Relaxed structures: P-3m1 TiSe2(0001) on P63/m Nb3Te4(11-20)

6 cells of TiSe2(0001) on 1 of Nb3Te4(11-20), with [11-20] along [0001]; the film is strained by +2.9% and +1.1% in the plane and −0.9% along its normal. The learned potential PET-MAD placed the film on the substrate, for up to three pairs of terminations. DFT then relaxed up to 6 Å on each side of the interface, with the rest of the substrate held and the rest of the film rigid, and the same atoms of each slab alone.

The strained slab of P-3m1 TiSe2(0001) alone (24 Se and 12 Ti atoms), relaxed in r2SCAN+rVV10:
36
Lattice="3.6482 0 0 0 18.6229 0 0 0 22.4" pbc="T T F"
Se 0.93 2.209 6.637
Se 2.754 5.313 6.638
Se 0.93 8.417 6.639
Se 2.755 11.521 6.638
Se 0.931 14.625 6.637
Se 2.755 17.729 6.636
Ti 0.926 0.131 8.132
Ti 2.751 3.234 8.132
Ti 0.931 6.338 8.133
Ti 2.755 9.443 8.134
Ti 0.93 12.547 8.133
Ti 2.751 15.65 8.132
Se 2.753 1.158 9.623
Se 0.929 4.262 9.622
Se 2.754 7.367 9.623
Se 0.93 10.471 9.623
Se 2.754 13.575 9.623
Se 0.929 16.678 9.623
Se 0.929 2.179 12.668
Se 2.753 5.283 12.668
Se 0.929 8.387 12.668
Se 2.753 11.491 12.668
Se 0.929 14.594 12.668
Se 2.753 17.698 12.668
Ti 0.924 0.113 14.164
Ti 2.748 3.216 14.164
Ti 0.924 6.32 14.164
Ti 2.748 9.424 14.164
Ti 0.924 12.528 14.164
Ti 2.748 15.632 14.164
Se 2.752 1.131 15.653
Se 0.928 4.235 15.653
Se 2.752 7.338 15.653
Se 0.928 10.442 15.653
Se 2.752 13.546 15.653
Se 0.928 16.65 15.653
